Relaxed surfaces of InRu5Sc4 (R-3m)

Miller indices refer to the conventional cell with roughly a = 4.5 Å, c = 27.7 Å. A slab's termination, or an adsorbate's site, needn't be the most stable one. Unless it was free, the lattice is the bulk crystal's, which may come from another functional.

A (01-12) slab (3 In, 15 Ru and 12 Sc atoms), relaxed in r2SCAN:
30
Lattice="4.5199 0 0 0 9.5792 0 0 0 25.4534" pbc="T T F"
Ru 0 5.45 7.249
Sc 2.26 3.346 7.508
Ru 2.26 5.811 8.13
Sc 0 1.034 8.323
Ru 0 3.732 8.936
In 2.26 8.517 8.912
Ru 2.26 1.61 9.613
Sc 0 6.509 9.768
Ru 0 9.115 10.411
Sc 2.26 4.263 10.544
Ru 2.26 6.909 11.159
Sc 0 2.085 11.275
Ru 0 4.793 11.957
Sc 2.26 9.504 11.954
Ru 2.26 2.657 12.727
In 0 7.447 12.727
Ru 0 0.521 13.496
Sc 2.26 5.389 13.499
Sc 0 3.229 14.178
Ru 2.26 7.984 14.295
Sc 2.26 1.051 14.909
Ru 0 5.778 15.043
Sc 0 8.384 15.685
Ru 2.26 3.704 15.84
Ru 0 1.582 16.517
In 2.26 6.377 16.541
Sc 0 4.28 17.13
Ru 2.26 9.082 17.323
Sc 2.26 1.968 17.945
Ru 0 9.443 18.204

A (0 1 -1 11) slab (10 In, 50 Ru and 40 Sc atoms), relaxed in r2SCAN:
100
Lattice="9.0398 0 0 2.26 17.0573 0 0 0 25.4757" pbc="T T F"
In 9.041 0.103 7.345
Ru 2.265 7.07 7.672
Ru 6.778 7.09 7.651
Sc 4.488 9.435 7.891
Sc 9.07 9.437 7.89
Ru 6.781 16.875 7.951
Sc 2.278 1.969 8.33
Sc 6.762 1.97 8.33
Ru 2.259 14.699 8.293
Ru 4.528 7.015 8.571
Ru 9.034 7.019 8.566
Sc 6.78 11.699 8.826
Sc 2.259 11.873 8.787
Ru 4.542 16.491 8.787
Ru 9.019 16.491 8.787
Sc 9.041 4.244 9.176
Sc 4.519 4.262 9.207
Ru 2.258 8.931 9.247
Ru 6.781 8.942 9.244
In 4.556 13.792 9.444
In 9.003 13.792 9.445
Ru 4.52 1.469 9.718
Ru 9.04 1.567 9.667
Ru 4.52 11.051 10.009
Ru 9.039 11.055 10.011
Sc 2.256 6.218 10.181
Sc 6.784 6.22 10.172
Sc 6.78 15.776 10.412
Sc 2.261 15.893 10.448
Ru 2.284 3.546 10.567
Ru 6.756 3.545 10.565
Sc 4.519 8.449 10.961
Sc 9.041 8.446 10.958
Ru 2.26 13.203 10.993
Ru 6.779 13.165 10.975
Sc 2.255 0.895 11.283
Sc 6.785 0.895 11.283
Ru 4.521 5.662 11.503
Ru 9.038 5.652 11.491
In 2.259 10.49 11.62
In 6.78 10.476 11.647
Ru 4.532 15.253 11.855
Ru 9.028 15.254 11.854
Sc 9.04 2.999 12.1
Sc 4.52 3.003 12.156
Ru 2.264 7.762 12.318
Ru 6.776 7.757 12.316
Sc 4.506 12.565 12.394
Sc 9.053 12.567 12.396
Ru 4.52 0.296 12.709
Ru 9.04 0.293 12.767
Sc 2.273 5.081 13.082
Sc 6.767 5.079 13.08
Ru 4.515 9.884 13.158
Ru 9.044 9.889 13.16
Sc 2.26 14.643 13.319
Sc 6.78 14.647 13.376
Ru 2.247 2.393 13.621
Ru 6.792 2.392 13.622
In 9.04 7.17 13.829
In 4.521 7.156 13.856
Ru 2.258 11.984 13.972
Ru 6.781 11.994 13.984
Sc 4.525 16.751 14.193
Sc 9.034 16.751 14.193
Ru 4.52 4.443 14.482
Ru 9.04 4.481 14.501
Sc 2.261 9.197 14.514
Sc 6.779 9.2 14.518
Ru 4.496 14.1 14.908
Ru 9.064 14.101 14.911
Sc 4.519 1.753 15.028
Sc 9.04 1.87 15.063
Sc 4.523 11.428 15.295
Sc 9.036 11.426 15.304
Ru 2.26 6.595 15.467
Ru 6.781 6.591 15.465
Ru 6.78 16.079 15.809
Ru 2.26 16.177 15.758
In 2.224 3.854 16.031
In 6.817 3.854 16.031
Ru 4.521 8.715 16.229
Ru 9.039 8.704 16.232
Sc 2.261 13.384 16.269
Sc 6.779 13.402 16.299
Sc 9.04 5.947 16.65
Ru 2.238 1.155 16.688
Ru 6.8 1.155 16.689
Sc 4.521 5.773 16.689
Ru 2.252 10.631 16.904
Ru 6.785 10.627 16.91
Sc 4.502 15.677 17.145
Sc 9.058 15.676 17.146
Ru 4.521 2.947 17.182
Ru 9.039 0.771 17.525
Sc 2.292 8.211 17.584
Sc 6.749 8.209 17.586
Ru 4.515 10.576 17.804
Ru 9.042 10.556 17.824
In 4.519 0.486 18.131

A (01-18) slab (4 In, 20 Ru and 16 Sc atoms), relaxed in r2SCAN:
40
Lattice="4.5199 0 0 0 13.9251 0 0 0 24.7243" pbc="T T F"
Ru 0 12.954 7.276
Sc 0 3.257 7.497
Sc 2.26 5.756 8.004
Ru 2.26 13.187 8.085
In 0 8.019 8.37
Ru 0 1.03 8.643
Ru 2.26 3.171 8.929
Sc 2.26 10.346 8.902
Ru 0 5.391 9.266
Ru 2.26 7.711 9.836
Sc 0 12.407 9.763
Sc 2.26 0.751 10.26
Ru 0 9.855 10.442
Sc 0 2.968 10.652
In 2.26 5.096 10.943
Ru 2.26 12.056 11.131
Sc 0 7.257 11.398
Ru 0 0.369 11.762
Sc 2.26 9.5 11.985
Ru 2.26 2.559 12.168
Ru 0 4.752 12.556
Sc 0 11.736 12.74
Ru 2.26 6.942 12.962
Sc 2.26 0.053 13.326
Ru 0 9.18 13.593
In 0 2.215 13.782
Sc 2.26 4.343 14.073
Ru 2.26 11.381 14.282
Sc 0 6.56 14.464
Ru 0 13.525 14.888
Sc 2.26 8.829 14.961
Ru 2.26 1.92 15.459
Ru 0 4.14 15.795
Sc 0 10.89 15.823
Ru 2.26 6.281 16.082
In 2.26 13.217 16.354
Ru 0 8.049 16.639
Sc 0 1.555 16.72
Sc 2.26 4.054 17.227
Ru 2.26 8.282 17.449

A (0001) slab (4 In, 20 Ru and 16 Sc atoms), relaxed in r2SCAN with the first 22 atoms held:
40
Lattice="4.5199 0 0 0 7.8287 0 0 0 33.3339" pbc="T T F"
Sc 2.26 1.305 12.059
Sc 0 5.219 12.059
Ru 0 0 12.994
Ru 2.26 3.914 12.994
Sc 0 2.61 13.93
Sc 2.26 6.524 13.93
Ru 2.26 1.305 14.845
Ru 0 5.219 14.845
Sc 0 0 15.785
Sc 2.26 3.914 15.785
Ru 0 2.61 16.667
Ru 2.26 6.524 16.667
In 2.26 1.305 17.603
In 0 5.219 17.603
Ru 0 0 18.539
Ru 2.26 3.914 18.539
Sc 0 2.61 19.42
Sc 2.26 6.524 19.42
Ru 2.26 1.305 20.361
Ru 0 5.219 20.361
Sc 0 0 21.276
Sc 2.26 3.914 21.276
In 2.26 6.177 8.028
Ru 0 0.02 8.064
In 0 2.766 8.369
Ru 2.26 0.986 8.859
Ru 0 5.387 9.209
Sc 2.26 3.911 10.149
Sc 0 0.009 10.453
Ru 0 2.639 11.134
Ru 2.26 6.491 11.099
Ru 0 2.635 22.21
Ru 2.26 6.507 22.283
Sc 2.26 1.292 23.035
Sc 0 5.243 23.108
Ru 0 0.089 24.146
Ru 2.26 3.849 24.069
Sc 0 2.634 24.95
Sc 2.26 6.492 24.963
Ru 2.26 1.19 25.509

A (01-15) slab (8 In, 40 Ru and 32 Sc atoms), relaxed in r2SCAN:
80
Lattice="4.5199 0 0 0 22.5844 0 0 0 27.6963" pbc="T T F"
Ru 0 4.243 6.538
Ru 0 22.477 6.758
Ru 2.26 0.297 7.524
Ru 0 2.155 7.482
Ru 2.26 4.284 7.455
In 2.26 6.705 8.909
In 0 18.081 9.046
Sc 2.26 20.345 9.016
Sc 0 8.899 9.095
Sc 2.26 2.266 9.212
Sc 0 4.644 9.172
Sc 2.26 11.243 9.186
Sc 0 13.542 9.192
Sc 2.26 15.938 9.166
Sc 0 22.482 9.309
Ru 2.26 8.989 10.502
Ru 0 15.788 10.529
Ru 2.26 4.519 10.626
Ru 0 6.843 10.609
Ru 0 11.264 10.552
Ru 2.26 13.555 10.552
Ru 2.26 18.093 10.588
Ru 0 20.253 10.64
Ru 0 2.257 10.676
Ru 2.26 22.517 10.705
In 0 4.512 12.25
Sc 2.26 6.74 12.181
Sc 0 9.03 12.238
In 2.26 15.79 12.224
Sc 0 18.011 12.228
Sc 2.26 2.281 12.32
Sc 2.26 11.301 12.285
Sc 0 13.585 12.308
Sc 2.26 20.282 12.27
Sc 0 22.571 12.361
Ru 2.26 4.538 13.841
Ru 0 6.788 13.812
Ru 2.26 9.048 13.819
Ru 2.26 13.523 13.842
Ru 2.26 18.032 13.835
Ru 0 2.216 13.856
Ru 0 11.307 13.862
Ru 0 15.815 13.854
Ru 0 20.291 13.878
Ru 2.26 22.551 13.884
Sc 2.26 6.768 15.336
In 2.26 2.242 15.447
Sc 0 4.473 15.376
Sc 0 9.056 15.426
Sc 2.26 15.754 15.389
Sc 0 18.038 15.411
Sc 0 0.014 15.515
Sc 2.26 11.328 15.468
In 0 13.549 15.473
Sc 2.26 20.309 15.458
Ru 2.26 4.497 17.021
Ru 0 6.821 16.991
Ru 0 2.235 17.071
Ru 2.26 9.085 17.056
Ru 0 11.246 17.108
Ru 0 15.783 17.145
Ru 2.26 18.074 17.144
Ru 2.26 22.496 17.087
Ru 2.26 13.55 17.167
Ru 0 20.35 17.195
Sc 2.26 6.856 18.387
Sc 2.26 2.11 18.524
Sc 0 4.488 18.485
Sc 0 13.401 18.53
Sc 2.26 15.796 18.505
Sc 0 18.096 18.51
Sc 2.26 20.439 18.602
Sc 0 8.993 18.68
In 2.26 11.258 18.651
In 0 0.049 18.788
Ru 0 2.47 20.241
Ru 2.26 4.599 20.214
Ru 0 6.457 20.172
Ru 2.26 6.862 20.939
Ru 2.26 2.511 21.158
